Relaxed structures: Fdd2 PtF4(010) on P63mc ZnO(10-10)

2 cells of PtF4(010) on 3 of ZnO(10-10), with [101] along [0001]; the film is strained by +2.5% and −3.8% in the plane and +1.3% along its normal. The learned potential PET-MAD placed the film on the substrate, for up to three pairs of terminations. DFT then relaxed up to 6 Å on each side of the interface, with the rest of the substrate held and the rest of the film rigid, and the same atoms of each slab alone.

The interface (64 F, 48 O, 16 Pt and 48 Zn atoms), relaxed in r2SCAN+rVV10:
176
Lattice="0 5.2019 0 -9.6961 0 0 0 0 56" pbc="T T F"
O -8.083 3.217 7.126
O -4.851 3.217 7.126
O -1.619 3.217 7.126
Zn -8.087 5.027 7.45
Zn -4.855 5.027 7.45
Zn -1.623 5.027 7.45
Zn -6.467 2.608 7.928
Zn -3.235 2.608 7.928
Zn -0.003 2.608 7.928
O -6.471 0.644 8.055
O -3.239 0.644 8.055
O -0.007 0.644 8.055
O -6.465 3.235 9.884
O -3.233 3.235 9.884
O -0.001 3.235 9.884
Zn -6.465 5.194 9.957
Zn -3.233 5.194 9.957
Zn -0.001 5.194 9.957
O -8.081 0.644 10.834
O -4.849 0.644 10.834
O -1.617 0.644 10.834
Zn -8.081 2.624 10.802
Zn -4.849 2.624 10.802
Zn -1.617 2.624 10.802
Zn -8.08 0.002 12.688
Zn -4.848 0.002 12.688
Zn -1.616 0.002 12.688
O -8.08 3.228 12.688
O -4.848 3.228 12.688
O -1.616 3.228 12.688
O -6.464 0.627 13.621
O -3.232 0.627 13.621
O 0 0.627 13.621
Zn -6.464 2.603 13.621
Zn -3.232 2.603 13.621
Zn 0 2.603 13.621
Zn -6.464 0.002 15.487
Zn -3.232 0.002 15.487
Zn 0 0.002 15.487
O -6.464 3.228 15.487
O -3.232 3.228 15.487
O 0 3.228 15.487
O -8.08 0.627 16.42
O -4.848 0.627 16.42
O -1.616 0.627 16.42
Zn -8.08 2.603 16.42
Zn -4.848 2.603 16.42
Zn -1.616 2.603 16.42
Zn -8.08 0.002 18.286
Zn -4.848 0.002 18.286
Zn -1.616 0.002 18.286
O -8.08 3.228 18.286
O -4.848 3.228 18.286
O -1.616 3.228 18.286
O -6.464 0.627 19.219
O -3.232 0.627 19.219
O 0 0.627 19.219
Zn -6.464 2.603 19.219
Zn -3.232 2.603 19.219
Zn 0 2.603 19.219
Zn -6.464 0.002 21.085
Zn -3.232 0.002 21.085
Zn 0 0.002 21.085
O -6.464 3.228 21.085
O -3.232 3.228 21.085
O 0 3.228 21.085
O -8.08 0.627 22.018
O -4.848 0.627 22.018
O -1.616 0.627 22.018
Zn -8.08 2.603 22.018
Zn -4.848 2.603 22.018
Zn -1.616 2.603 22.018
Zn -4.887 0.001 23.885
Zn -1.595 0.011 23.888
O -8.086 3.231 23.868
O -4.856 3.227 23.896
O -1.619 3.234 23.897
Zn -8.059 5.195 23.877
O -9.661 0.648 24.715
O -3.249 0.65 24.669
O -6.479 0.649 24.779
Zn -9.691 2.605 24.848
Zn -6.488 2.61 24.831
Zn -3.231 2.607 24.847
Zn -3.217 0.092 26.604
Zn -9.662 0.092 26.68
O -9.645 3.349 26.666
O -6.53 3.345 26.66
O -3.268 3.351 26.735
Zn -6.497 0.088 26.762
O -1.61 0.933 26.973
O -4.817 0.784 27.211
O -8.1 0.785 27.43
Zn -4.912 2.657 27.486
Zn -1.59 2.728 27.549
Zn -8.069 2.662 27.691
F -1.28 4.438 28.901
F -6.067 2.216 29.11
F -1.222 2.031 29.519
F -8.545 3.265 29.517
F -5.965 4.726 29.495
Pt -5.393 1.024 30.486
Pt -0.572 3.569 30.458
F -9.517 0.027 31.301
F -4.625 2.636 31.346
F -2.239 3.897 31.284
F -4.607 0.01 31.987
F -9.493 2.643 32.04
F -6.972 3.899 32.028
F -2.149 1.318 32.082
Pt -0.502 0.965 32.907
Pt -5.333 3.583 32.899
F -8.335 0.691 33.675
F -5.93 1.962 33.667
F -3.485 3.32 33.701
F -1.051 4.565 33.723
F -3.469 0.706 34.449
F -8.309 3.303 34.447
F -1.063 1.987 34.483
F -5.926 4.609 34.485
Pt -2.917 2.298 35.27
Pt -7.765 4.899 35.27
F -9.409 0.111 36.094
F -7.068 1.387 36.144
F -4.561 2.712 36.094
F -2.22 3.988 36.144
F -4.552 0.113 36.906
F -2.216 1.386 36.871
F -9.4 2.714 36.906
F -7.064 3.987 36.871
Pt -7.763 2.299 37.744
Pt -2.915 4.9 37.744
F -5.906 1.986 38.52
F -1.058 4.587 38.52
F -8.232 0.693 38.596
F -3.384 3.294 38.596
F -3.483 0.693 39.35
F -0.956 1.993 39.275
F -8.331 3.294 39.35
F -5.804 4.594 39.275
Pt -5.341 0.998 40.13
Pt -0.493 3.599 40.13
F -9.492 0.086 41.004
F -6.985 1.411 40.954
F -4.644 2.687 41.004
F -2.137 4.012 40.954
F -4.64 0.086 41.731
F -9.488 2.686 41.731
F -2.128 1.414 41.766
F -6.976 4.014 41.766
Pt -0.491 0.998 42.604
Pt -5.339 3.599 42.604
F -5.86 1.949 43.427
F -1.012 4.55 43.427
F -8.428 0.774 43.606
F -3.58 3.375 43.606
F -1.157 2.031 44.153
F -6.005 4.631 44.153
F -3.732 0.794 44.726
F -8.581 3.395 44.726
Pt -2.824 2.36 45.223
Pt -7.672 4.961 45.223
F -6.762 1.443 45.673
F -1.914 4.044 45.673
F -9.091 0.133 46.546
F -4.243 2.734 46.546
F -1.715 1.572 46.59
F -6.563 4.173 46.59
Pt -6.175 2.38 47.379
Pt -1.327 4.98 47.379
F -8.041 2.407 47.959
F -3.193 5.008 47.959
F -5.876 0.774 48.275
F -1.028 3.375 48.275
F -0.67 0.696 48.836
F -5.518 3.297 48.836

The strained slab of Fdd2 PtF4(010) alone (64 F and 16 Pt atoms), relaxed in r2SCAN+rVV10:
80
Lattice="0 5.2019 0 -9.6961 0 0 0 0 33.6" pbc="T T F"
F -2.792 2.027 7.188
F -7.646 4.627 7.185
F -5.106 0.612 7.561
F -0.266 3.211 7.568
F -7.511 2.153 8.239
F -2.659 4.754 8.241
Pt -3.631 1.108 8.579
Pt -8.482 3.709 8.578
F -9.543 0.265 8.945
F -4.695 2.864 8.945
F -2.116 1.772 9.793
F -6.963 4.372 9.79
F -4.526 0.217 10.151
F -9.371 2.817 10.154
Pt -0.486 1.069 10.613
Pt -5.334 3.669 10.613
F -6.125 2.042 11.174
F -1.276 4.642 11.169
F -8.394 0.644 11.441
F -3.546 3.247 11.442
F -3.466 0.713 12.294
F -1.083 1.986 12.274
F -8.312 3.314 12.293
F -5.931 4.585 12.273
Pt -2.92 2.32 13.076
Pt -7.768 4.921 13.076
F -9.412 0.132 13.9
F -7.071 1.408 13.95
F -4.564 2.733 13.9
F -2.223 4.009 13.95
F -4.555 0.135 14.712
F -2.219 1.408 14.677
F -9.403 2.736 14.712
F -7.067 4.008 14.677
Pt -7.766 2.32 15.55
Pt -2.918 4.921 15.55
F -5.909 2.007 16.326
F -1.061 4.608 16.326
F -8.236 0.715 16.402
F -3.387 3.316 16.402
F -0.959 2.015 17.081
F -5.807 4.616 17.081
F -3.486 0.714 17.155
F -8.334 3.315 17.155
Pt -5.344 1.019 17.936
Pt -0.496 3.62 17.936
F -9.495 0.108 18.81
F -6.988 1.433 18.76
F -4.647 2.709 18.81
F -2.14 4.034 18.76
F -4.643 0.107 19.537
F -9.491 2.708 19.537
F -2.131 1.435 19.572
F -6.979 4.036 19.572
Pt -0.494 1.02 20.41
Pt -5.342 3.621 20.41
F -5.863 1.971 21.233
F -1.015 4.572 21.233
F -8.431 0.796 21.412
F -3.583 3.397 21.412
F -1.16 2.052 21.959
F -6.008 4.653 21.959
F -3.736 0.816 22.532
F -8.584 3.417 22.532
Pt -2.827 2.381 23.029
Pt -7.675 4.982 23.029
F -6.765 1.465 23.479
F -1.917 4.066 23.479
F -9.094 0.154 24.352
F -1.718 1.593 24.396
F -4.246 2.755 24.352
F -6.566 4.194 24.396
Pt -6.178 2.401 25.185
Pt -1.33 5.002 25.185
F -8.044 2.428 25.765
F -3.196 5.029 25.765
F -5.879 0.796 26.08
F -1.031 3.397 26.08
F -0.673 0.718 26.642
F -5.521 3.319 26.642
